Relaxed structures: P63/mmc C(0001) on R-3m PtCoO2(0001)

4 cells of C(0001) on 3 of PtCoO2(0001), with [2-1-10] along [10-10]; the film is strained by −0.7% and −0.7% in the plane and +0.3% along its normal. The learned potential PET-MAD placed the film on the substrate, for up to three pairs of terminations. DFT then relaxed up to 6 Å on each side of the interface, with the rest of the substrate held and the rest of the film rigid, and the same atoms of each slab alone.

The interface (C32Co6O12Pt6), relaxed in r2SCAN+rVV10:
56
Lattice="0 4.8763 0 -4.223 -2.4382 0 0 0 35.84" pbc="T T F"
O -4.221 0.813 6.542
O -1.405 0.813 6.542
O -2.813 3.251 6.542
Co -4.221 -0.813 7.412
Co -2.814 1.625 7.412
Co -1.406 4.063 7.412
O -2.814 -0.002 8.409
O -4.221 2.436 8.409
O -1.406 2.436 8.409
Pt -2.816 -0.001 10.379
Pt -1.408 2.437 10.379
Pt 0 4.875 10.379
O -4.223 -2.438 12.386
O -2.818 -0.001 12.386
O -1.409 2.435 12.386
Co -4.219 0.808 13.354
Co -1.409 0.817 13.355
Co -2.822 3.247 13.355
O -2.817 1.623 14.32
O -0.001 1.625 14.319
O -1.409 4.062 14.312
Pt -1.404 4.057 16.29
Pt -2.819 1.623 16.394
Pt -0.002 1.625 16.394
C -2.823 1.624 18.58
C -0.008 1.624 18.58
C -2.81 -0.814 18.866
C -2.113 0.392 18.864
C -0.719 0.393 18.868
C -2.112 2.855 18.87
C -0.72 2.855 18.863
C -0.023 4.064 18.862
C -4.092 -0.86 22.227
C -3.389 0.357 22.228
C -1.981 0.358 22.229
C -4.092 1.578 22.229
C -1.278 1.575 22.229
C -3.39 2.795 22.228
C -1.981 2.797 22.229
C -1.278 4.014 22.229
C -4.062 -0.835 25.595
C -2.654 -0.835 25.596
C -1.95 0.384 25.595
C -0.543 0.384 25.596
C -4.062 1.603 25.595
C -2.654 1.603 25.596
C -1.95 2.822 25.595
C -0.543 2.822 25.596
C -4.073 -0.856 29.109
C -3.369 0.363 29.108
C -1.961 0.363 29.109
C -4.073 1.582 29.109
C -1.257 1.582 29.108
C -3.369 2.801 29.108
C -1.961 2.801 29.109
C -1.257 4.021 29.108

The strained slab of P63/mmc C(0001) alone (C32), relaxed in r2SCAN+rVV10:
32
Lattice="0 4.8763 0 -4.223 -2.4382 0 0 0 24" pbc="T T F"
C -4.113 -0.875 6.801
C -2.703 -0.873 6.801
C -2.001 0.344 6.801
C -0.592 0.347 6.801
C -4.113 1.563 6.801
C -2.704 1.566 6.801
C -2.001 2.782 6.801
C -0.592 2.785 6.801
C -4.072 -0.863 10.27
C -3.37 0.353 10.27
C -1.961 0.356 10.27
C -4.073 1.575 10.27
C -1.259 1.572 10.27
C -3.37 2.791 10.27
C -1.961 2.794 10.27
C -1.259 4.011 10.27
C -4.053 -0.854 13.734
C -2.646 -0.854 13.734
C -1.942 0.365 13.734
C -0.534 0.365 13.734
C -4.053 1.584 13.734
C -2.646 1.584 13.734
C -1.942 2.803 13.734
C -0.534 2.803 13.734
C -4.064 -0.875 17.247
C -3.36 0.344 17.247
C -1.952 0.344 17.247
C -4.064 1.563 17.247
C -1.248 1.563 17.247
C -3.36 2.782 17.247
C -1.952 2.782 17.247
C -1.248 4.001 17.247

The interface (C32Co6O12Pt6), relaxed in r2SCAN+rVV10:
56
Lattice="0 4.8763 0 -4.223 -2.4382 0 0 0 38.4" pbc="T T F"
Pt -4.219 -2.414 7.596
Pt -2.811 0.025 7.596
Pt -1.404 2.463 7.596
O -4.221 -2.435 9.703
O -2.813 0.003 9.703
O -1.406 2.441 9.703
Co -2.814 -1.623 10.639
Co -4.222 0.815 10.639
Co -1.406 0.815 10.639
O -4.221 -0.811 11.6
O -1.406 -0.811 11.6
O -2.814 1.627 11.6
Pt -4.222 -0.81 13.605
Pt -1.406 -0.81 13.605
Pt -2.814 1.628 13.605
O -4.223 -0.81 15.586
O -1.407 -0.81 15.586
O -2.815 1.628 15.586
Co -4.222 -2.435 16.581
Co -2.815 0.002 16.581
Co -1.407 2.441 16.582
O -2.814 -1.623 17.483
O -4.222 0.816 17.482
O -1.408 0.815 17.482
C -3.606 -1.982 20.376
C -2.901 -0.76 20.376
C -1.494 -0.763 20.376
C -3.605 0.456 20.377
C -0.789 0.458 20.376
C -2.901 1.677 20.376
C -1.495 1.676 20.377
C -0.79 2.896 20.377
C -2.878 -0.77 23.763
C -2.175 0.447 23.763
C -0.766 0.449 23.763
C -2.878 1.667 23.763
C -0.064 1.666 23.763
C -2.176 2.885 23.763
C -0.767 2.887 23.763
C -0.064 4.104 23.763
C -3.555 -1.953 27.125
C -2.851 -0.734 27.125
C -1.444 -0.734 27.125
C -3.555 0.485 27.125
C -0.74 0.485 27.125
C -2.851 1.704 27.125
C -1.444 1.704 27.125
C -0.74 2.923 27.125
C -2.862 -0.755 30.638
C -2.158 0.464 30.638
C -0.75 0.464 30.638
C -2.862 1.683 30.638
C -0.046 1.683 30.638
C -2.158 2.902 30.638
C -0.75 2.902 30.638
C -0.046 4.121 30.638
